Relaxed structures: P63/mmc Hf(10-11) on P21/m Pt6Si5(001)

6 cells of Hf(10-11) on 5 of Pt6Si5(001), with [1-210] along [120]; the film is strained by +3.3% and −3.9% in the plane and +0.0% along its normal. The learned potential PET-MAD placed the film on the substrate, for up to three pairs of terminations. DFT then relaxed up to 6 Å on each side of the interface, with the rest of the substrate held and the rest of the film rigid, and the same atoms of each slab alone.

The interface (Hf60Pt60Si50), relaxed in r2SCAN+rVV10:
170
Lattice="-7.0362 6.1741 0 -10.5543 -6.1741 0 0 0 40.32" pbc="T T F"
Si -13.189 -2.916 7.275
Si -9.671 -2.916 7.275
Si -6.152 -2.916 7.275
Si -9.67 3.258 7.275
Si -6.152 3.258 7.275
Si -9.671 -5.461 7.845
Si -13.189 0.713 7.845
Si -9.671 0.713 7.845
Si -6.153 0.713 7.845
Si -2.635 0.713 7.845
Pt -14.947 -1.258 7.86
Pt -11.429 -1.258 7.86
Pt -7.911 -1.258 7.86
Pt -4.393 -1.258 7.86
Pt -7.911 4.916 7.86
Pt -11.436 -5.247 9.569
Pt -13.191 -2.849 9.645
Pt -9.673 -2.848 9.645
Pt -6.155 -2.848 9.645
Pt -14.954 0.927 9.569
Pt -11.436 0.927 9.569
Pt -7.918 0.927 9.569
Pt -4.4 0.927 9.569
Pt -9.673 3.326 9.645
Pt -6.155 3.326 9.645
Si -14.949 -1.377 10.409
Si -11.431 -1.377 10.409
Si -7.913 -1.377 10.409
Si -4.395 -1.377 10.409
Si -7.913 4.798 10.409
Si -9.673 -4.529 11.307
Si -13.191 1.645 11.307
Si -9.673 1.645 11.307
Si -6.155 1.645 11.307
Si -2.637 1.645 11.307
Pt -13.193 -2.167 12.296
Pt -9.675 -2.167 12.296
Pt -6.157 -2.167 12.296
Pt -14.952 0.27 12.344
Pt -11.434 0.27 12.344
Pt -7.916 0.27 12.344
Pt -4.398 0.27 12.344
Pt -0.879 0.27 12.344
Pt -9.675 4.007 12.296
Pt -6.157 4.007 12.296
Si -11.434 -3.573 13.309
Si -7.916 -3.573 13.309
Si -11.434 2.601 13.309
Si -7.916 2.601 13.309
Si -4.398 2.601 13.309
Si -16.711 -0.5 14.168
Si -13.193 -0.5 14.168
Si -9.675 -0.5 14.168
Si -6.157 -0.5 14.168
Si -2.639 -0.5 14.168
Pt -13.193 -2.892 14.997
Pt -9.675 -2.892 14.997
Pt -6.157 -2.892 14.997
Pt -9.675 3.282 14.997
Pt -6.157 3.282 14.997
Pt -11.434 -5.221 15.072
Pt -14.952 0.954 15.072
Pt -11.434 0.954 15.072
Pt -7.916 0.954 15.072
Pt -4.398 0.954 15.072
Si -7.912 -2.611 16.643
Pt -13.188 -0.756 16.63
Pt -6.147 -0.738 16.633
Si -11.409 3.53 16.627
Si -7.931 3.565 16.646
Si -11.444 -2.603 16.685
Pt -9.667 -0.75 16.655
Pt -16.755 -0.724 16.652
Pt -2.629 -0.728 16.672
Si -4.408 3.591 16.67
Si -14.915 0.832 17.422
Si -11.436 -5.326 17.509
Si -11.471 0.764 17.476
Si -7.925 0.848 17.465
Si -4.407 0.856 17.461
Si -6.054 -1.917 18.814
Pt -11.356 2.688 18.835
Pt -7.8 -3.433 18.859
Pt -7.935 2.775 18.881
Pt -4.48 2.752 18.911
Si -6.182 4.342 18.887
Pt -11.427 -3.431 18.96
Si -9.62 -1.956 18.983
Si -9.666 4.337 19.039
Pt -6.196 0.417 19.122
Pt -16.544 0.518 19.142
Si -13.234 -1.936 19.18
Pt -13.308 0.364 19.152
Pt -9.682 0.366 19.163
Pt -2.7 0.488 19.196
Pt -7.75 5.321 20.702
Pt -4.495 -1.321 20.784
Si -8.08 0.395 20.986
Si -4.594 1.026 20.989
Si -11.475 -4.763 21.102
Pt -7.215 -1.779 21.126
Si -14.815 0.828 21.106
Pt -9.507 -3.458 21.173
Si -10.472 1.171 21.249
Pt -12.698 2.125 21.214
Pt -13.475 -3.378 21.31
Pt -15.713 -1.532 21.264
Pt -11.851 -1.12 21.403
Pt -6.675 2.183 21.385
Pt -9.339 3.38 21.518
Hf -9.488 -1.169 22.718
Hf -2.658 -0.015 22.75
Hf -7.138 4.105 23.127
Hf -7.402 -3.466 23.24
Hf -6.3 -0.25 23.209
Hf -9.65 -5.498 23.288
Hf -11.719 -3.233 23.427
Hf -14.096 -1.218 23.377
Hf -11.925 0.664 23.425
Hf -4.655 2.299 23.412
Hf -11.329 3.579 23.379
Hf -8.855 1.642 23.538
Hf -9.425 -3.327 25.547
Hf -4.181 -0.104 25.479
Hf -14.154 0.877 25.591
Hf -6.547 1.874 25.631
Hf -8.903 4.001 25.584
Hf -11.802 -1.155 25.684
Hf -1.112 0.733 25.692
Hf -6.338 -2.313 25.849
Hf -8.704 -0.357 25.781
Hf -5.751 4.852 25.838
Hf -11.036 1.804 25.981
Hf -3.4 2.84 25.951
Hf -9.199 -5.226 27.954
Hf -11.544 -3.168 27.954
Hf -3.922 -2.139 27.954
Hf -13.89 -1.11 27.954
Hf -6.267 -0.081 27.954
Hf -8.613 1.977 27.954
Hf -8.486 -2.264 28.329
Hf -10.832 -0.206 28.329
Hf -3.209 0.823 28.329
Hf -13.177 1.852 28.329
Hf -5.555 2.881 28.329
Hf -7.9 4.939 28.329
Hf -11.308 -5.15 30.386
Hf -13.653 -3.092 30.386
Hf -6.031 -2.063 30.386
Hf -15.999 -1.034 30.386
Hf -8.376 -0.005 30.386
Hf -10.722 2.053 30.386
Hf -8.284 -4.222 30.818
Hf -10.63 -2.164 30.818
Hf -3.007 -1.135 30.818
Hf -12.975 -0.106 30.818
Hf -5.353 0.923 30.818
Hf -7.698 2.981 30.818
Hf -8.064 -1.943 32.753
Hf -10.41 0.115 32.753
Hf -2.787 1.144 32.753
Hf -12.755 2.173 32.753
Hf -5.132 3.202 32.753
Hf -7.478 5.261 32.753
Hf -10.373 -4.125 33.072
Hf -12.719 -2.067 33.072
Hf -5.096 -1.038 33.072
Hf -15.064 -0.009 33.072
Hf -7.442 1.02 33.072
Hf -9.787 3.078 33.072

The strained slab of P63/mmc Hf(10-11) alone (Hf60), relaxed in r2SCAN+rVV10:
60
Lattice="-7.0362 6.1741 0 -10.5543 -6.1741 0 0 0 23.04" pbc="T T F"
Hf -7.338 -3.406 6.571
Hf -9.684 -1.348 6.571
Hf -2.062 -0.318 6.571
Hf -12.029 0.71 6.571
Hf -4.407 1.74 6.571
Hf -6.752 3.798 6.571
Hf -9.671 -5.581 6.928
Hf -12.016 -3.523 6.928
Hf -4.393 -2.495 6.928
Hf -14.362 -1.465 6.928
Hf -6.738 -0.437 6.928
Hf -9.084 1.621 6.928
Hf -9.398 -3.302 8.883
Hf -11.743 -1.243 8.883
Hf -4.121 -0.214 8.883
Hf -14.088 0.814 8.883
Hf -6.466 1.844 8.883
Hf -8.812 3.902 8.883
Hf -6.394 -2.371 9.248
Hf -8.739 -0.313 9.248
Hf -1.117 0.717 9.248
Hf -11.085 1.745 9.248
Hf -3.463 2.775 9.248
Hf -5.808 4.833 9.248
Hf -9.246 -5.294 11.327
Hf -11.591 -3.236 11.327
Hf -3.969 -2.207 11.327
Hf -13.937 -1.178 11.327
Hf -6.314 -0.149 11.327
Hf -8.659 1.909 11.327
Hf -8.533 -2.332 11.702
Hf -10.878 -0.274 11.702
Hf -3.256 0.755 11.702
Hf -13.224 1.784 11.702
Hf -5.601 2.813 11.702
Hf -7.947 4.871 11.702
Hf -11.355 -5.219 13.759
Hf -13.7 -3.161 13.759
Hf -6.078 -2.132 13.759
Hf -16.046 -1.103 13.759
Hf -8.423 -0.074 13.759
Hf -10.768 1.984 13.759
Hf -8.331 -4.291 14.191
Hf -10.677 -2.233 14.191
Hf -3.054 -1.204 14.191
Hf -13.022 -0.175 14.191
Hf -5.399 0.854 14.191
Hf -7.745 2.912 14.191
Hf -8.111 -2.011 16.126
Hf -10.457 0.047 16.126
Hf -2.834 1.076 16.126
Hf -12.802 2.105 16.126
Hf -5.179 3.134 16.126
Hf -7.525 5.192 16.126
Hf -10.42 -4.194 16.445
Hf -12.766 -2.136 16.445
Hf -5.143 -1.107 16.445
Hf -15.111 -0.078 16.445
Hf -7.488 0.951 16.445
Hf -9.834 3.009 16.445

The interface (Hf60Pt60Si50), relaxed in r2SCAN+rVV10:
170
Lattice="-7.0362 6.1741 0 -10.5543 -6.1741 0 0 0 40.32" pbc="T T F"
Pt -14.948 -1.563 7.394
Pt -11.43 -1.562 7.394
Pt -7.912 -1.562 7.394
Pt -4.394 -1.562 7.394
Pt -7.912 4.612 7.394
Si -11.429 -5.386 7.516
Si -14.947 0.788 7.516
Si -11.429 0.788 7.516
Si -7.911 0.788 7.516
Si -4.393 0.788 7.516
Pt -13.19 -3.828 7.559
Pt -9.671 -3.828 7.559
Pt -13.19 2.346 7.559
Pt -9.671 2.346 7.559
Pt -6.153 2.346 7.559
Si -13.19 -1.814 8.932
Si -9.672 -1.814 8.932
Si -6.154 -1.814 8.932
Si -9.672 4.36 8.932
Si -6.154 4.36 8.932
Si -9.675 -4.603 9.767
Si -13.193 1.571 9.767
Si -9.675 1.571 9.767
Si -6.157 1.571 9.767
Si -2.639 1.571 9.767
Pt -14.954 -0.195 9.857
Pt -11.436 -0.195 9.857
Pt -7.918 -0.195 9.857
Pt -4.4 -0.195 9.857
Pt -0.882 -0.195 9.857
Pt -11.436 -4.189 11.44
Pt -7.917 -4.189 11.44
Pt -13.194 -1.91 11.366
Pt -9.675 -1.91 11.366
Pt -6.157 -1.91 11.366
Pt -11.436 1.985 11.44
Pt -7.918 1.985 11.44
Pt -4.399 1.985 11.44
Pt -9.675 4.264 11.366
Pt -6.157 4.264 11.366
Si -14.952 -0.448 12.288
Si -11.434 -0.448 12.288
Si -7.916 -0.448 12.288
Si -4.398 -0.448 12.288
Si -0.879 -0.448 12.288
Si -13.193 -3.55 13.146
Si -9.675 -3.549 13.146
Si -6.157 -3.55 13.146
Si -9.675 2.625 13.146
Si -6.157 2.625 13.146
Pt -13.193 -1.218 14.111
Pt -9.675 -1.218 14.111
Pt -6.157 -1.218 14.111
Pt -2.639 -1.218 14.111
Pt -6.157 4.956 14.111
Pt -11.434 -4.956 14.16
Pt -14.952 1.218 14.16
Pt -11.434 1.218 14.16
Pt -7.916 1.219 14.16
Pt -4.398 1.218 14.16
Si -11.434 -2.625 15.124
Si -7.916 -2.625 15.124
Si -11.434 3.549 15.124
Si -7.916 3.549 15.124
Si -4.398 3.549 15.124
Si -16.711 0.448 15.983
Si -13.193 0.448 15.983
Si -9.675 0.448 15.983
Si -6.157 0.448 15.983
Si -2.639 0.448 15.983
Pt -11.437 -4.272 16.841
Pt -6.2 -1.976 16.821
Pt -13.181 -1.911 16.823
Pt -9.678 -1.914 16.847
Pt -9.598 4.22 16.83
Pt -6.235 4.239 16.832
Pt -7.942 -4.261 16.896
Pt -11.395 1.931 16.892
Pt -7.911 1.868 16.868
Pt -4.418 1.937 16.907
Si -14.985 -1.875 18.416
Si -4.383 -1.795 18.447
Pt -2.698 0.22 18.439
Pt -13.169 0.339 18.446
Si -7.923 -1.7 18.544
Si -11.436 -1.565 18.474
Pt -6.102 0.146 18.47
Pt -16.674 0.235 18.483
Pt -9.643 0.234 18.537
Si -7.901 4.647 18.56
Si -11.526 -4.279 19.175
Si -7.86 1.935 19.207
Si -7.937 -4.372 19.359
Si -4.443 1.743 19.395
Si -11.347 1.795 19.354
Si -13.341 -0.775 20.484
Pt -11.674 -2.388 20.72
Si -6.251 -1.031 20.745
Si -2.616 -0.89 20.658
Si -16.648 -0.817 20.733
Pt -4.363 -2.491 20.836
Si -9.811 -0.88 20.834
Pt -4.337 3.705 20.829
Pt -8.05 -2.521 20.858
Pt -7.828 3.792 20.858
Pt -9.958 -4.653 20.963
Pt -6.309 1.331 20.961
Pt -2.576 1.397 20.98
Pt -13.107 1.475 21.138
Pt -9.374 1.465 21.095
Hf -4.752 0.141 22.859
Hf -10.311 -2.858 23.046
Hf -0.778 0.127 23.032
Hf -15.161 1.136 22.977
Hf -12.866 -0.909 23.1
Hf -9.782 3.958 23.146
Hf -5.945 -2.842 23.242
Hf -8.078 -0.679 23.154
Hf -7.463 2.154 23.213
Hf -10.763 1.16 23.299
Hf -5.352 4.296 23.333
Hf -2.851 2.442 23.384
Hf -8.331 -2.99 25.366
Hf -10.748 -1.037 25.416
Hf -3.05 0 25.371
Hf -13.086 1.052 25.446
Hf -5.428 2.031 25.422
Hf -7.758 4.153 25.465
Hf -6.117 -0.85 25.627
Hf -11.369 -4.005 25.694
Hf -16.133 0.172 25.716
Hf -13.8 -1.918 25.786
Hf -8.55 1.164 25.768
Hf -10.848 3.206 25.77
Hf -6.25 -3.15 27.811
Hf -8.595 -1.091 27.811
Hf -0.973 -0.062 27.811
Hf -10.941 0.967 27.811
Hf -3.318 1.996 27.811
Hf -5.663 4.054 27.811
Hf -9.308 -4.054 28.186
Hf -11.653 -1.996 28.186
Hf -4.031 -0.967 28.186
Hf -13.999 0.062 28.186
Hf -6.376 1.092 28.186
Hf -8.722 3.15 28.186
Hf -11.763 -4.254 30.243
Hf -14.109 -2.196 30.243
Hf -6.486 -1.167 30.243
Hf -16.454 -0.138 30.243
Hf -8.832 0.891 30.243
Hf -11.177 2.949 30.243
Hf -7.164 -4.153 30.675
Hf -9.51 -2.095 30.675
Hf -1.887 -1.066 30.675
Hf -11.855 -0.037 30.675
Hf -4.233 0.992 30.675
Hf -6.578 3.05 30.675
Hf -9.73 -4.375 32.61
Hf -12.075 -2.317 32.61
Hf -4.453 -1.288 32.61
Hf -14.421 -0.259 32.61
Hf -6.798 0.77 32.61
Hf -9.144 2.828 32.61
Hf -7.421 -2.192 32.929
Hf -9.766 -0.134 32.929
Hf -2.144 0.895 32.929
Hf -12.112 1.924 32.929
Hf -4.489 2.953 32.929
Hf -6.834 5.011 32.929

The interface (Hf60Pt60Si50), relaxed in r2SCAN+rVV10:
170
Lattice="-7.0362 6.1741 0 -10.5543 -6.1741 0 0 0 40.32" pbc="T T F"
Pt -11.425 -3.533 7.43
Pt -7.907 -3.533 7.43
Si -13.183 -1.993 7.42
Si -9.665 -1.993 7.42
Si -6.147 -1.994 7.42
Pt -11.425 2.641 7.43
Pt -7.907 2.641 7.43
Pt -4.389 2.641 7.43
Si -9.665 4.181 7.42
Si -6.147 4.181 7.42
Pt -16.705 0.325 7.857
Pt -13.187 0.325 7.857
Pt -9.669 0.325 7.857
Pt -6.151 0.325 7.857
Pt -2.633 0.325 7.857
Si -11.428 -5.225 9.428
Pt -14.951 -1.39 9.38
Pt -11.433 -1.39 9.38
Pt -7.915 -1.39 9.38
Pt -4.397 -1.39 9.38
Si -14.946 0.949 9.428
Si -11.428 0.949 9.428
Si -7.91 0.949 9.428
Si -4.391 0.949 9.428
Pt -7.915 4.784 9.38
Pt -13.189 -3.668 9.727
Pt -9.671 -3.668 9.727
Pt -13.189 2.506 9.727
Pt -9.671 2.506 9.727
Pt -6.152 2.506 9.727
Si -13.192 -1.727 11.083
Si -9.674 -1.727 11.083
Si -6.156 -1.727 11.083
Si -9.674 4.447 11.083
Si -6.156 4.447 11.083
Si -9.675 -4.484 11.925
Pt -14.953 -0.176 11.888
Pt -11.435 -0.176 11.888
Pt -7.917 -0.176 11.888
Pt -4.399 -0.176 11.888
Pt -0.881 -0.176 11.888
Si -13.193 1.69 11.925
Si -9.675 1.69 11.925
Si -6.157 1.69 11.925
Si -2.639 1.69 11.925
Pt -13.193 -1.902 13.481
Pt -9.675 -1.902 13.481
Pt -6.157 -1.902 13.481
Pt -9.675 4.272 13.481
Pt -6.157 4.272 13.481
Pt -11.434 -4.231 13.556
Pt -7.916 -4.231 13.556
Pt -11.434 1.943 13.556
Pt -7.916 1.943 13.556
Pt -4.398 1.943 13.556
Si -14.952 -0.448 14.385
Si -11.434 -0.448 14.385
Si -7.916 -0.448 14.385
Si -4.398 -0.448 14.385
Si -0.879 -0.448 14.385
Si -13.193 -3.55 15.244
Si -9.675 -3.549 15.244
Si -6.157 -3.55 15.244
Si -9.675 2.625 15.244
Si -6.157 2.625 15.244
Pt -13.187 -1.167 16.133
Pt -9.691 -1.183 16.138
Pt -11.433 -4.985 16.233
Pt -2.634 -1.247 16.232
Pt -4.377 1.19 16.187
Pt -6.111 -1.231 16.278
Pt -14.933 1.221 16.259
Pt -7.888 1.204 16.251
Pt -11.438 1.256 16.307
Pt -6.139 4.95 16.291
Si -11.445 -2.587 17.14
Si -7.872 -2.643 17.157
Si -7.882 3.486 17.218
Si -4.411 3.553 17.159
Si -11.391 3.576 17.361
Si -16.746 0.431 18.143
Si -9.697 0.442 18.083
Si -2.573 0.41 18.075
Si -13.216 0.459 18.195
Si -6.199 0.311 18.25
Pt -13.257 -1.864 18.721
Pt -9.559 -1.882 18.738
Pt -4.401 1.784 18.793
Pt -11.485 -4.188 18.891
Pt -7.962 -4.312 18.999
Pt -7.965 1.777 18.994
Pt -9.414 4.307 18.975
Pt -6.183 -2.001 19.06
Pt -11.427 1.865 19.097
Pt -6.5 4.292 19.145
Si -11.388 -1.866 20.225
Si -4.568 3.607 20.315
Si -4.185 -1.936 20.44
Pt -9.984 -5.704 20.709
Si -8.254 -2.086 20.68
Pt -2.533 0.368 20.741
Pt -9.721 0.002 20.815
Pt -6.69 -0.007 20.982
Si -7.987 4.583 21.004
Si -14.702 0.822 21.138
Si -4.703 1.222 21.114
Si -12.048 0.668 21.152
Si -11.372 -3.887 21.377
Pt -13.494 -1.277 21.368
Si -8.189 1.892 21.408
Hf -6.101 -3.03 21.898
Hf -16.067 -1.322 22.701
Hf -3.241 2.509 22.927
Hf -11.141 -1.622 22.993
Hf -4.023 -0.819 23.026
Hf -8.969 -3.931 23.108
Hf -8.135 -0.845 23.133
Hf -10.466 1.543 23.082
Hf -0.99 0.3 23.167
Hf -6.144 1.5 23.391
Hf -13.484 0.467 23.492
Hf -8.329 3.546 23.513
Hf -11.431 -3.846 25.403
Hf -6.201 -0.787 25.436
Hf -16.139 0.278 25.357
Hf -10.876 3.285 25.419
Hf -13.763 -1.867 25.47
Hf -8.476 1.256 25.459
Hf -6.846 -3.688 25.55
Hf -9.235 -1.763 25.739
Hf -3.868 1.298 25.65
Hf -6.184 3.473 25.702
Hf -11.478 0.281 25.757
Hf -1.578 -0.675 25.879
Hf -9.306 -3.98 27.799
Hf -11.652 -1.922 27.799
Hf -4.029 -0.893 27.799
Hf -13.997 0.136 27.799
Hf -6.375 1.165 27.799
Hf -8.72 3.223 27.799
Hf -7.087 -1.797 28.174
Hf -9.433 0.261 28.174
Hf -1.81 1.29 28.174
Hf -11.778 2.319 28.174
Hf -4.155 3.348 28.174
Hf -6.501 5.406 28.174
Hf -7.197 -4.056 30.231
Hf -9.543 -1.998 30.231
Hf -1.92 -0.969 30.231
Hf -11.888 0.06 30.231
Hf -4.266 1.089 30.231
Hf -6.611 3.147 30.231
Hf -10.221 -4.984 30.663
Hf -12.566 -2.926 30.663
Hf -4.944 -1.897 30.663
Hf -14.912 -0.868 30.663
Hf -7.289 0.161 30.663
Hf -9.635 2.219 30.663
Hf -7.509 -2.118 32.598
Hf -9.855 -0.06 32.598
Hf -2.232 0.969 32.598
Hf -12.2 1.998 32.598
Hf -4.577 3.027 32.598
Hf -6.923 5.085 32.598
Hf -10.477 -3.023 32.918
Hf -12.823 -0.965 32.918
Hf -5.2 0.064 32.918
Hf -15.168 1.093 32.918
Hf -7.545 2.122 32.918
Hf -9.891 4.18 32.918
